Relaxed point defects in Zn2Mo3O8 (R-3m)

Each is one defect in a periodic cell, named by the atoms that it adds and removes. Nearby atoms may have rearranged, and its site needn't be the most stable one. Unless it was free, the lattice is the bulk crystal's, which may come from another functional.

O in place of one Mo atom (Mo17O49Zn12, charge -1, atomic moments summing to 0.9 μB), loosely relaxed in r2SCAN:
78
Lattice="-8.6502 -4.9942 0 -8.6502 4.9942 0 -2.8834 -1.6647 -10.4088" pbc="T T T"
Zn -11.513 -0.017 -9.683
Zn -5.728 0.016 -9.666
Zn -8.938 -4.826 -9.582
O -10.777 -3.767 -9.437
O -5.853 -3.297 -9.227
O -8.729 1.718 -9.23
O -14.662 -3.211 -9.01
O -13.186 -0.666 -9.012
O -10.035 -0.851 -8.769
O -4.281 -0.872 -8.759
O -15.969 -0.77 -8.769
O -7.23 -0.802 -8.762
O -11.567 1.677 -8.763
O -8.612 -3.105 -8.673
O -18.911 -0.98 -8.665
O -12.275 -2.942 -7.958
Mo -15.883 -2.58 -7.903
Mo -14.357 0.051 -7.904
Mo -11.678 -4.77 -7.722
Mo -10.38 -2.483 -7.736
Mo -7.061 -2.538 -7.736
Mo -8.591 0.233 -7.747
Mo -13.151 2.331 -7.744
Mo -9.98 2.377 -7.735
O -10.089 -4.151 -6.729
O -14.582 -1.572 -6.72
O -8.517 -1.581 -6.657
O -11.531 3.149 -6.654
O -7.156 -4.075 -6.59
O -17.351 -1.755 -6.594
O -13.033 0.759 -6.585
O -7.176 0.914 -6.581
O -5.728 -1.738 -6.529
O -10.01 0.83 -6.527
O -12.701 -4.648 -6.277
O -11.039 -1.649 -6.322
Zn -17.254 -0.023 -5.743
Zn -11.54 0.046 -5.612
Zn -5.798 -0.014 -5.63
Zn -14.416 -1.653 -4.826
Zn -8.707 -1.647 -4.758
Zn -2.941 -1.628 -4.757
O -12.951 -2.507 -3.852
O -7.185 -2.508 -3.858
O -8.683 0.078 -3.86
O -10.085 2.475 -3.856
O -7.27 2.487 -3.873
O -8.679 -4.984 -3.782
O -10.162 -2.519 -3.842
O -4.404 -2.514 -3.828
O -14.428 0.059 -3.842
O -2.905 0.058 -3.826
O -11.563 0.019 -3.692
O -5.798 0.017 -3.711
Mo -8.677 3.16 -2.662
Mo -10.273 -4.061 -2.64
Mo -7.08 -4.057 -2.643
Mo -11.555 -1.838 -2.62
Mo -5.808 -1.838 -2.619
Mo -13.17 0.938 -2.608
Mo -9.957 0.938 -2.619
Mo -7.392 0.945 -2.647
Mo -4.196 0.943 -2.623
O -8.685 -3.391 -1.656
O -7.197 -0.772 -1.653
O -15.954 -0.788 -1.644
O -12.941 -0.794 -1.613
O -10.145 -0.804 -1.608
O -4.418 -0.779 -1.616
O -1.408 -0.797 -1.633
O -11.555 1.614 -1.612
O -5.796 1.626 -1.623
O -11.543 -3.328 -1.176
O -5.818 -3.32 -1.156
O -8.658 1.69 -1.191
Zn -8.678 -1.665 -0.677
Zn -14.458 -1.63 -0.741
Zn -2.917 -1.645 -0.74

O in place of one Mo atom (Mo17O49Zn12, charge -3, atomic moments summing to 0.9 μB), loosely relaxed in r2SCAN:
78
Lattice="-8.6502 -4.9942 0 -8.6502 4.9942 0 -2.8834 -1.6647 -10.4088" pbc="T T T"
Zn -8.929 -4.842 -9.572
Zn -11.532 -0.053 -9.636
Zn -5.715 0.084 -9.611
O -10.688 -3.814 -9.502
O -5.851 -3.262 -9.237
O -8.741 1.661 -9.238
O -13.242 -0.626 -9.067
O -14.727 -3.16 -9.046
O -10.055 -0.878 -8.783
O -4.287 -0.857 -8.767
O -7.221 -0.817 -8.783
O -15.999 -0.741 -8.757
O -11.573 1.671 -8.766
O -18.896 -1.004 -8.656
O -8.582 -3.123 -8.645
O -12.251 -2.908 -8.143
Mo -15.976 -2.578 -7.882
Mo -14.378 0.075 -7.901
Mo -8.631 0.197 -7.764
Mo -13.129 2.369 -7.767
Mo -11.61 -4.73 -7.71
Mo -10.376 -2.554 -7.705
Mo -7.042 -2.508 -7.735
Mo -9.953 2.363 -7.706
O -10.048 -4.18 -6.65
O -8.503 -1.588 -6.652
O -14.579 -1.548 -6.737
O -7.128 -4.057 -6.557
O -13.029 0.768 -6.595
O -7.194 0.907 -6.592
O -11.538 3.162 -6.649
O -17.333 -1.766 -6.5
O -5.708 -1.727 -6.508
O -10.011 0.823 -6.496
O -12.666 -4.559 -6.273
O -11.041 -1.725 -6.263
Zn -17.214 -0.03 -5.736
Zn -11.555 -0.006 -5.665
Zn -5.764 0.031 -5.681
Zn -14.416 -1.662 -4.869
Zn -8.745 -1.652 -4.791
Zn -2.935 -1.612 -4.789
O -7.206 -2.509 -3.861
O -8.69 0.072 -3.861
O -7.262 2.491 -3.862
O -8.679 -4.985 -3.753
O -12.957 -2.509 -3.847
O -10.159 -2.525 -3.815
O -4.403 -2.509 -3.841
O -14.439 0.049 -3.848
O -2.9 0.05 -3.806
O -10.089 2.486 -3.841
O -11.564 0.012 -3.706
O -5.798 0.021 -3.726
Mo -7.396 0.94 -2.651
Mo -8.675 3.157 -2.651
Mo -10.275 -4.063 -2.618
Mo -7.085 -4.054 -2.642
Mo -11.563 -1.841 -2.614
Mo -5.815 -1.838 -2.636
Mo -13.174 0.937 -2.63
Mo -9.957 0.938 -2.625
Mo -4.2 0.942 -2.62
O -7.206 -0.776 -1.67
O -8.685 -3.383 -1.65
O -15.945 -0.789 -1.639
O -12.955 -0.793 -1.626
O -10.148 -0.803 -1.608
O -4.422 -0.789 -1.625
O -1.41 -0.805 -1.617
O -11.564 1.615 -1.628
O -5.799 1.622 -1.627
O -11.554 -3.325 -1.167
O -5.806 -3.318 -1.179
O -8.66 1.678 -1.19
Zn -2.925 -1.66 -0.723
Zn -14.452 -1.641 -0.716
Zn -8.704 -1.638 -0.627

Zn in place of one O atom (Mo18O47Zn13, charge +4), loosely relaxed in r2SCAN:
78
Lattice="-8.6502 -4.9942 0 -8.6502 4.9942 0 -2.8834 -1.6647 -10.4088" pbc="T T T"
Zn -17.237 0.035 -9.696
Zn -11.504 -0.007 -9.719
Zn -5.771 0.028 -9.709
O -8.632 1.726 -9.252
O -11.512 -3.398 -9.25
O -5.678 -3.248 -9.166
O -14.399 -3.233 -8.796
O -8.574 -3.243 -8.768
O -18.757 -0.851 -8.839
O -12.981 -0.853 -8.759
O -10.014 -0.869 -8.772
O -15.736 -0.8 -8.772
O -7.246 -0.833 -8.787
O -4.247 -0.848 -8.828
O -11.503 1.743 -8.841
Mo -11.494 -4.923 -7.86
Mo -12.772 -2.558 -7.805
Mo -10.214 -2.567 -7.815
Mo -15.967 -2.545 -7.838
Mo -7.011 -2.544 -7.771
Mo -8.625 0.22 -7.796
Mo -9.975 2.418 -7.806
Mo -14.36 0.23 -7.75
Mo -13.008 2.45 -7.745
O -14.374 -1.655 -6.729
O -8.641 -1.645 -6.726
O -12.902 -4.113 -6.646
O -10.089 -4.128 -6.639
O -17.251 -1.682 -6.636
O -11.493 -1.734 -6.587
O -5.73 -1.669 -6.587
O -10.018 0.863 -6.584
O -7.24 0.903 -6.609
O -7.086 -4.086 -6.548
O -12.965 0.872 -6.547
Zn -8.571 -4.947 -5.694
Zn -11.488 -0.025 -5.658
Zn -5.744 0.057 -5.686
Zn -11.233 3.497 -5.563
Zn -14.443 -1.682 -4.811
Zn -8.683 -1.679 -4.809
O -2.897 0.043 -4.008
O -10.063 2.465 -3.999
O -7.237 -2.574 -3.88
O -4.488 -2.59 -3.943
O -12.957 -2.537 -3.904
O -10.173 -2.525 -3.902
O -14.496 0.013 -3.876
O -8.674 0.037 -3.909
O -7.272 2.436 -3.91
O -8.681 -5.006 -3.777
O -11.576 -0.036 -3.752
O -5.803 -0.022 -3.767
Zn -2.975 -1.714 -3.089
Mo -10.274 -4.051 -2.703
Mo -7.119 -4.108 -2.654
Mo -11.569 -1.861 -2.68
Mo -5.878 -1.886 -2.678
Mo -13.224 0.856 -2.677
Mo -9.948 0.865 -2.694
Mo -7.39 0.896 -2.691
Mo -4.222 0.938 -2.694
Mo -8.635 3.126 -2.701
O -1.489 -0.861 -1.752
O -4.353 -0.866 -1.723
O -12.949 -0.814 -1.665
O -10.17 -0.793 -1.672
O -7.188 -0.827 -1.663
O -5.773 1.569 -1.666
O -11.575 1.658 -1.713
O -8.728 -3.438 -1.643
O -15.979 -0.854 -1.648
O -5.816 -3.354 -1.212
O -11.57 -3.342 -1.236
O -8.681 1.649 -1.243
Zn -14.449 -1.692 -0.782
Zn -8.693 -1.696 -0.782
Zn -11.545 3.32 -0.606

Zn in place of one O atom (Mo18O47Zn13, charge -2), loosely relaxed in r2SCAN:
78
Lattice="-8.6502 -4.9942 0 -8.6502 4.9942 0 -2.8834 -1.6647 -10.4088" pbc="T T T"
Zn -11.527 -0.001 -9.654
Zn -17.294 -0.006 -9.65
Zn -5.755 -0.003 -9.62
O -11.474 -3.363 -9.219
O -14.407 1.661 -9.23
O -8.646 1.665 -9.234
O -14.414 -3.269 -8.766
O -8.586 -3.254 -8.817
O -18.774 -0.924 -8.816
O -15.787 -0.87 -8.779
O -13.014 -0.858 -8.764
O -4.267 -0.874 -8.786
O -10.039 -0.848 -8.785
O -7.257 -0.838 -8.756
O -11.554 1.71 -8.766
Mo -16.029 -2.585 -7.754
Mo -12.816 -2.585 -7.8
Mo -7.05 -2.597 -7.786
Mo -4.487 -2.563 -7.781
Mo -8.679 0.173 -7.785
Mo -9.928 2.414 -7.787
Mo -11.464 -4.792 -7.738
Mo -10.229 -2.658 -7.743
Mo -14.42 0.193 -7.75
O -14.418 -1.663 -6.678
O -8.658 -1.688 -6.674
O -2.865 -1.643 -6.674
O -7.201 -4.135 -6.557
O -17.325 -1.686 -6.555
O -12.953 -4.106 -6.474
O -11.57 -1.713 -6.467
O -5.777 -1.722 -6.537
O -13.036 0.881 -6.534
O -10.048 0.872 -6.537
O -7.286 0.866 -6.537
Zn -8.983 -4.802 -5.922
Zn -11.539 0.039 -5.634
Zn -5.806 -0.008 -5.641
Zn -11.24 -3.497 -5.386
Zn -14.384 -1.689 -4.741
Zn -8.598 -1.648 -4.741
Zn -11.518 3.278 -4.738
O -12.814 -2.589 -4.009
O -10.148 -2.552 -3.966
O -2.864 0.085 -3.975
O -7.121 -2.516 -3.869
O -14.397 0.042 -3.871
O -13.004 2.439 -3.855
O -10.034 2.424 -3.874
O -7.238 2.455 -3.869
O -8.675 -4.982 -3.788
O -8.619 0.053 -3.849
O -11.513 -0.025 -3.705
O -5.739 -0.001 -3.71
Mo -15.7 0.919 -2.661
Mo -8.651 3.144 -2.664
Mo -10.243 -4.072 -2.585
Mo -11.514 -1.895 -2.595
Mo -5.735 -1.855 -2.62
Mo -13.126 0.892 -2.621
Mo -9.909 0.901 -2.612
Mo -7.339 0.929 -2.617
Mo -4.117 0.937 -2.595
O -15.902 -0.806 -1.658
O -8.603 -3.401 -1.611
O -12.919 -0.796 -1.603
O -10.106 -0.791 -1.588
O -7.14 -0.811 -1.623
O -4.37 -0.836 -1.609
O -11.513 1.591 -1.619
O -5.77 1.602 -1.606
O -10.009 4.153 -1.624
O -14.418 1.639 -1.176
O -8.631 1.681 -1.172
O -11.518 -3.339 -1.115
Zn -14.42 -1.66 -0.758
Zn -11.512 3.316 -0.752
Zn -8.616 -1.681 -0.736

Zn in place of one O atom (Mo18O47Zn13, charge +1, atomic moments summing to 0.9 μB), loosely relaxed in r2SCAN:
78
Lattice="-8.6502 -4.9942 0 -8.6502 4.9942 0 -2.8834 -1.6647 -10.4088" pbc="T T T"
Zn -14.805 -1.44 -10.204
Zn -11.518 0.019 -9.636
Zn -5.778 -0.018 -9.634
Zn -17.013 -0.167 -9.439
O -11.525 -3.333 -9.228
O -5.765 -3.287 -9.23
O -8.691 1.644 -9.221
O -14.439 -3.172 -8.934
O -13.116 -0.893 -8.939
O -10.119 -5.83 -8.766
O -8.657 -3.302 -8.77
O -10.035 -0.857 -8.769
O -7.277 -0.858 -8.76
O -4.277 -0.868 -8.769
O -11.547 1.738 -8.766
Mo -11.522 -4.813 -7.781
Mo -16.056 -2.568 -7.78
Mo -12.806 -2.591 -7.786
Mo -10.243 -2.598 -7.782
Mo -7.066 -2.579 -7.768
Mo -4.51 -2.585 -7.76
Mo -14.447 0.205 -7.784
Mo -8.672 0.203 -7.756
Mo -9.956 2.414 -7.763
O -14.441 -1.65 -6.728
O -8.662 -1.657 -6.668
O -2.904 -1.655 -6.667
O -12.961 -4.119 -6.588
O -11.557 -1.695 -6.59
O -13.038 0.844 -6.554
O -7.255 0.879 -6.564
O -10.171 -4.115 -6.531
O -7.184 -4.135 -6.541
O -17.318 -1.702 -6.537
O -5.785 -1.727 -6.529
O -10.057 0.874 -6.528
Zn -5.775 0.006 -5.651
Zn -8.672 -4.98 -5.64
Zn -11.547 -0.002 -5.621
Zn -14.449 -1.652 -4.792
Zn -2.902 -1.645 -4.752
Zn -8.647 -1.669 -4.75
O -2.907 0.085 -3.858
O -7.286 2.478 -3.86
O -12.964 -2.467 -3.802
O -10.154 -2.489 -3.822
O -7.162 -2.527 -3.825
O -14.42 0.034 -3.788
O -8.683 0.046 -3.821
O -13.008 2.475 -3.788
O -10.102 2.469 -3.795
O -8.669 -4.982 -3.713
O -11.552 0.009 -3.683
O -5.782 0.009 -3.723
Mo -10.269 -4.064 -2.623
Mo -7.077 -4.06 -2.589
Mo -11.541 -1.851 -2.613
Mo -5.791 -1.834 -2.595
Mo -13.178 0.944 -2.614
Mo -9.932 0.926 -2.61
Mo -7.377 0.936 -2.629
Mo -4.183 0.934 -2.625
Mo -8.661 3.156 -2.626
O -8.672 -3.385 -1.614
O -15.943 -0.802 -1.609
O -7.168 -0.785 -1.619
O -4.397 -0.773 -1.616
O -1.403 -0.783 -1.628
O -5.789 1.604 -1.625
O -10.196 -0.774 -1.52
O -12.874 -0.752 -1.425
O -11.552 1.535 -1.431
O -11.547 -3.335 -1.165
O -8.645 1.675 -1.167
O -5.785 -3.319 -1.133
Zn -14.471 -1.683 -0.739
Zn -8.638 -1.666 -0.736
Zn -2.899 -1.609 -0.747

Zn in place of one O atom (Mo18O47Zn13, charge +3, atomic moments summing to 0.9 μB), loosely relaxed in r2SCAN:
78
Lattice="-8.6502 -4.9942 0 -8.6502 4.9942 0 -2.8834 -1.6647 -10.4088" pbc="T T T"
Zn -8.594 -4.962 -9.691
Zn -11.505 0.019 -9.704
Zn -5.761 0.031 -9.704
O -11.492 -3.382 -9.264
O -8.623 1.7 -9.265
O -5.697 -3.286 -9.175
O -14.383 -3.231 -8.807
O -8.59 -3.239 -8.784
O -18.761 -0.851 -8.827
O -12.978 -0.856 -8.771
O -10.012 -0.862 -8.785
O -4.252 -0.854 -8.802
O -15.745 -0.815 -8.788
O -7.233 -0.841 -8.789
O -11.505 1.752 -8.799
Mo -11.509 -4.898 -7.872
Mo -15.985 -2.553 -7.826
Mo -12.767 -2.557 -7.807
Mo -10.213 -2.546 -7.828
Mo -6.996 -2.549 -7.766
Mo -14.371 0.218 -7.758
Mo -8.607 0.226 -7.801
Mo -9.926 2.415 -7.813
Mo -13.069 2.421 -7.736
O -10.098 -4.117 -6.651
O -14.368 -1.659 -6.727
O -8.64 -1.64 -6.728
O -12.9 -4.111 -6.639
O -17.252 -1.682 -6.603
O -11.489 -1.72 -6.585
O -10.002 0.862 -6.585
O -7.226 0.904 -6.597
O -7.101 -4.091 -6.55
O -5.738 -1.679 -6.548
O -12.98 0.857 -6.538
Zn -8.582 -4.943 -5.696
Zn -11.48 -0.01 -5.66
Zn -5.741 0.056 -5.677
Zn -11.244 3.492 -5.577
Zn -14.446 -1.685 -4.815
Zn -8.682 -1.677 -4.815
O -2.9 0.034 -4.008
O -13.124 2.408 -3.95
O -10.071 2.465 -4.002
O -7.238 -2.573 -3.883
O -12.954 -2.535 -3.914
O -10.175 -2.521 -3.907
O -14.496 0.012 -3.881
O -8.673 0.036 -3.909
O -7.27 2.437 -3.906
O -8.681 -5.009 -3.776
O -11.573 -0.027 -3.751
O -5.808 -0.019 -3.761
Zn -2.967 -1.712 -3.089
Mo -7.117 -4.109 -2.653
Mo -10.274 -4.047 -2.707
Mo -11.573 -1.857 -2.682
Mo -5.868 -1.897 -2.688
Mo -13.228 0.86 -2.683
Mo -9.943 0.867 -2.692
Mo -7.393 0.894 -2.683
Mo -4.22 0.943 -2.696
Mo -8.64 3.115 -2.706
O -1.497 -0.865 -1.754
O -4.346 -0.868 -1.73
O -12.951 -0.811 -1.658
O -10.171 -0.789 -1.664
O -7.176 -0.824 -1.658
O -5.767 1.572 -1.667
O -11.574 1.665 -1.725
O -8.732 -3.434 -1.645
O -15.986 -0.854 -1.646
O -5.827 -3.362 -1.213
O -11.565 -3.342 -1.237
O -8.673 1.645 -1.235
Zn -14.45 -1.688 -0.782
Zn -8.686 -1.687 -0.789
Zn -2.901 -1.674 -0.608

Zn in place of one O atom (Mo18O47Zn13, charge -1, atomic moments summing to 0.9 μB), loosely relaxed in r2SCAN:
78
Lattice="-8.6502 -4.9942 0 -8.6502 4.9942 0 -2.8834 -1.6647 -10.4088" pbc="T T T"
Zn -11.527 0.001 -9.652
Zn -17.292 -0.007 -9.648
Zn -5.758 -0.003 -9.621
O -11.482 -3.358 -9.217
O -14.408 1.657 -9.23
O -8.645 1.667 -9.233
O -14.402 -3.278 -8.751
O -8.592 -3.255 -8.82
O -18.776 -0.92 -8.819
O -15.779 -0.874 -8.783
O -10.043 -0.851 -8.785
O -4.265 -0.87 -8.791
O -7.263 -0.838 -8.765
O -11.556 1.714 -8.772
O -13.001 -0.864 -8.749
Mo -16.029 -2.583 -7.752
Mo -12.816 -2.587 -7.79
Mo -7.055 -2.595 -7.792
Mo -4.487 -2.563 -7.783
Mo -8.679 0.175 -7.785
Mo -9.931 2.415 -7.792
Mo -11.472 -4.795 -7.742
Mo -10.231 -2.651 -7.744
Mo -14.422 0.191 -7.748
O -14.42 -1.663 -6.674
O -8.66 -1.687 -6.676
O -2.868 -1.641 -6.676
O -7.204 -4.134 -6.562
O -17.326 -1.683 -6.557
O -5.781 -1.722 -6.545
O -13.038 0.884 -6.535
O -10.05 0.877 -6.54
O -7.29 0.867 -6.537
O -12.928 -4.105 -6.437
O -11.561 -1.738 -6.43
Zn -8.98 -4.804 -5.952
Zn -5.806 -0.008 -5.655
Zn -11.541 0.037 -5.65
Zn -11.204 -3.52 -5.386
Zn -14.392 -1.681 -4.753
Zn -8.597 -1.648 -4.752
Zn -11.518 3.278 -4.751
O -12.845 -2.569 -3.938
O -10.144 -2.547 -3.932
O -7.127 -2.519 -3.866
O -14.393 0.042 -3.865
O -2.866 0.076 -3.936
O -13.003 2.445 -3.852
O -10.034 2.433 -3.868
O -7.235 2.455 -3.864
O -8.669 -4.984 -3.78
O -8.621 0.051 -3.848
O -11.515 -0.018 -3.711
O -5.744 -0.003 -3.715
Mo -15.694 0.915 -2.665
Mo -8.644 3.144 -2.669
Mo -10.224 -4.083 -2.584
Mo -11.516 -1.87 -2.593
Mo -5.743 -1.858 -2.629
Mo -13.124 0.902 -2.629
Mo -9.911 0.907 -2.622
Mo -7.344 0.924 -2.626
Mo -4.139 0.928 -2.592
O -15.912 -0.802 -1.655
O -8.617 -3.39 -1.627
O -12.919 -0.814 -1.616
O -10.102 -0.813 -1.612
O -7.127 -0.805 -1.624
O -4.352 -0.829 -1.627
O -11.515 1.576 -1.619
O -5.755 1.611 -1.617
O -10.028 4.159 -1.634
O -14.416 1.641 -1.183
O -8.632 1.678 -1.181
O -11.517 -3.338 -1.129
Zn -14.428 -1.654 -0.745
Zn -8.605 -1.676 -0.725
Zn -11.516 3.301 -0.741

Zn in place of one Mo atom (Mo17O48Zn13, charge -2), loosely relaxed in r2SCAN:
78
Lattice="-8.6502 -4.9942 0 -8.6502 4.9942 0 -2.8834 -1.6647 -10.4088" pbc="T T T"
Zn -8.673 -4.984 -9.645
Zn -11.54 -0.055 -9.606
Zn -5.727 0.03 -9.612
O -5.774 -3.274 -9.244
O -8.703 1.637 -9.248
O -11.585 -3.298 -9.145
O -14.606 -3.235 -8.872
O -13.149 -0.72 -8.864
O -8.628 -3.26 -8.785
O -18.794 -0.894 -8.792
O -10.006 -0.887 -8.803
O -7.255 -0.854 -8.792
O -4.238 -0.879 -8.809
O -15.869 -0.827 -8.753
O -11.54 1.712 -8.786
Mo -16.049 -2.597 -7.803
Mo -7.035 -2.549 -7.766
Mo -4.484 -2.549 -7.79
Zn -13.102 -2.424 -7.804
Mo -14.431 0.211 -7.797
Mo -8.684 0.165 -7.786
Mo -9.953 2.372 -7.769
Mo -11.432 -4.785 -7.728
Mo -10.224 -2.691 -7.73
O -12.868 -4.132 -6.671
O -11.5 -1.777 -6.661
O -8.641 -1.674 -6.663
O -14.59 -1.569 -6.652
O -11.519 3.326 -6.664
O -13.035 0.881 -6.559
O -7.278 0.857 -6.559
O -7.15 -4.083 -6.528
O -17.341 -1.756 -6.531
O -5.752 -1.697 -6.535
O -10.059 0.839 -6.533
O -10.073 -4.177 -6.446
Zn -17.207 -0.056 -5.653
Zn -11.574 -0.103 -5.739
Zn -5.692 0.081 -5.738
Zn -14.412 -1.672 -4.784
Zn -8.638 -1.674 -4.764
Zn -11.513 3.317 -4.763
O -12.92 -2.528 -3.861
O -10.128 -2.535 -3.858
O -7.155 -2.538 -3.854
O -8.639 0.046 -3.855
O -2.865 0.048 -3.857
O -13.014 2.461 -3.863
O -14.415 0.043 -3.844
O -11.528 -0.015 -3.758
O -5.752 -0.002 -3.76
O -10.03 2.461 -3.842
O -7.243 2.461 -3.841
O -17.278 -0.015 -3.711
Mo -10.238 -4.074 -2.63
Mo -11.521 -1.857 -2.641
Mo -5.76 -1.855 -2.645
Mo -15.691 0.922 -2.62
Mo -13.127 0.918 -2.644
Mo -9.923 0.904 -2.633
Mo -7.355 0.906 -2.637
Mo -4.152 0.919 -2.644
Mo -8.636 3.131 -2.622
O -8.638 -3.381 -1.619
O -15.9 -0.806 -1.618
O -12.912 -0.806 -1.638
O -10.124 -0.82 -1.631
O -7.152 -0.821 -1.63
O -4.369 -0.812 -1.643
O -11.526 1.594 -1.639
O -5.753 1.587 -1.635
O -10.026 4.184 -1.627
O -11.523 -3.336 -1.179
O -8.636 1.638 -1.174
O -14.4 1.669 -1.18
Zn -14.397 -1.68 -0.741
Zn -11.523 3.321 -0.738
Zn -8.64 -1.667 -0.645

Mo in place of one O atom (Mo19O47Zn12, charge +2, atomic moments summing to 1.9 μB), loosely relaxed in r2SCAN:
78
Lattice="-8.6502 -4.9942 0 -8.6502 4.9942 0 -2.8834 -1.6647 -10.4088" pbc="T T T"
Mo -14.61 -1.526 -10.216
Zn -5.74 -0.078 -9.635
Zn -11.436 0.017 -9.642
Zn -16.988 -0.197 -9.494
O -11.489 -3.355 -9.21
O -5.741 -3.298 -9.234
O -8.677 1.623 -9.222
O -14.383 -3.191 -8.969
O -13.037 -0.937 -8.967
O -8.628 -3.331 -8.765
O -18.742 -0.854 -8.76
O -9.993 -0.884 -8.759
O -7.245 -0.89 -8.762
O -4.242 -0.89 -8.758
O -11.503 1.726 -8.775
Mo -11.476 -4.845 -7.782
Mo -16.027 -2.562 -7.789
Mo -10.189 -2.631 -7.783
Mo -7.028 -2.61 -7.761
Mo -14.448 0.144 -7.82
Mo -8.624 0.177 -7.764
Mo -13.123 2.369 -7.766
Mo -9.923 2.391 -7.758
Mo -12.733 -2.631 -7.733
O -14.407 -1.68 -6.732
O -8.621 -1.676 -6.667
O -11.521 3.309 -6.667
O -12.935 -4.154 -6.584
O -17.267 -1.704 -6.564
O -11.51 -1.705 -6.579
O -15.809 0.804 -6.571
O -12.999 0.79 -6.604
O -7.201 0.866 -6.598
O -10.141 -4.136 -6.515
O -5.741 -1.765 -6.531
O -10.006 0.851 -6.528
Zn -5.767 -0.028 -5.652
Zn -17.298 0 -5.629
Zn -11.522 0.008 -5.608
Zn -14.481 -1.629 -4.801
Zn -8.688 -1.646 -4.759
Zn -2.936 -1.618 -4.756
O -2.945 0.119 -3.866
O -7.331 2.502 -3.875
O -7.2 -2.504 -3.846
O -4.39 -2.49 -3.786
O -13 -2.431 -3.79
O -10.183 -2.433 -3.782
O -14.459 0.053 -3.788
O -8.742 0.051 -3.792
O -10.149 2.49 -3.782
O -8.711 -4.962 -3.709
O -11.584 0.034 -3.658
O -5.821 0.035 -3.725
Mo -10.312 -4.047 -2.622
Mo -7.121 -4.023 -2.599
Mo -11.591 -1.838 -2.608
Mo -5.842 -1.809 -2.606
Mo -4.222 0.95 -2.623
Mo -13.237 0.98 -2.624
Mo -9.957 0.968 -2.606
Mo -7.413 0.972 -2.631
Mo -8.689 3.181 -2.62
O -8.714 -3.355 -1.62
O -15.983 -0.775 -1.617
O -7.216 -0.76 -1.63
O -1.443 -0.755 -1.634
O -4.439 -0.745 -1.623
O -5.833 1.637 -1.634
O -12.921 -0.71 -1.394
O -10.309 -0.701 -1.357
O -11.603 1.566 -1.399
O -11.592 -3.323 -1.162
O -5.85 -3.28 -1.153
O -8.669 1.71 -1.164
Zn -14.533 -1.659 -0.728
Zn -8.664 -1.65 -0.722
Zn -2.945 -1.552 -0.735

Mo in place of one O atom (Mo19O47Zn12, charge +4, atomic moments summing to 1.8 μB), loosely relaxed in r2SCAN:
78
Lattice="-8.6502 -4.9942 0 -8.6502 4.9942 0 -2.8834 -1.6647 -10.4088" pbc="T T T"
Mo -14.567 -1.578 -10.346
Zn -5.781 -0.078 -9.662
Zn -11.469 0.044 -9.671
Zn -17.031 -0.163 -9.502
O -11.522 -3.334 -9.218
O -5.759 -3.276 -9.202
O -8.704 1.629 -9.2
O -14.497 -3.126 -9.035
O -13.182 -0.873 -9.04
O -10.108 -5.837 -8.755
O -8.648 -3.318 -8.759
O -10.044 -0.86 -8.762
O -7.274 -0.87 -8.751
O -4.28 -0.864 -8.762
O -11.537 1.732 -8.758
Mo -11.495 -4.82 -7.79
Mo -10.223 -2.62 -7.789
Mo -7.062 -2.566 -7.76
Mo -4.493 -2.559 -7.758
Mo -8.691 0.177 -7.756
Mo -9.967 2.394 -7.757
Mo -16.084 -2.611 -7.735
Mo -12.773 -2.609 -7.746
Mo -14.424 0.239 -7.739
O -14.434 -1.658 -6.741
O -8.66 -1.67 -6.672
O -2.892 -1.652 -6.672
O -12.98 -4.126 -6.618
O -17.284 -1.673 -6.584
O -11.563 -1.68 -6.611
O -15.841 0.804 -6.592
O -13.001 0.819 -6.591
O -7.219 0.856 -6.596
O -10.172 -4.115 -6.521
O -5.774 -1.747 -6.51
O -10.04 0.872 -6.505
Zn -8.687 -4.975 -5.612
Zn -11.528 0 -5.582
Zn -5.765 -0.017 -5.626
Zn -8.642 -1.669 -4.754
Zn -14.458 -1.639 -4.796
Zn -2.916 -1.632 -4.753
O -2.914 0.1 -3.871
O -7.3 2.485 -3.882
O -12.973 -2.45 -3.797
O -10.147 -2.462 -3.796
O -7.161 -2.523 -3.832
O -4.359 -2.514 -3.769
O -14.422 0.041 -3.775
O -8.699 0.037 -3.804
O -10.121 2.476 -3.788
O -8.674 -4.973 -3.704
O -5.785 0.011 -3.714
O -11.564 0.018 -3.646
Mo -10.279 -4.073 -2.624
Mo -7.095 -4.041 -2.582
Mo -11.552 -1.876 -2.636
Mo -5.811 -1.821 -2.586
Mo -4.187 0.927 -2.629
Mo -13.218 0.971 -2.621
Mo -9.91 0.953 -2.635
Mo -7.372 0.957 -2.634
Mo -8.655 3.165 -2.63
O -8.683 -3.375 -1.618
O -15.955 -0.791 -1.615
O -7.18 -0.774 -1.626
O -4.405 -0.764 -1.616
O -1.409 -0.775 -1.632
O -5.797 1.616 -1.637
O -10.274 -0.724 -1.375
O -12.877 -0.761 -1.33
O -11.544 1.541 -1.335
O -11.557 -3.339 -1.175
O -8.641 1.69 -1.182
O -5.816 -3.3 -1.131
Zn -14.549 -1.71 -0.712
Zn -8.62 -1.673 -0.731
Zn -2.905 -1.528 -0.715
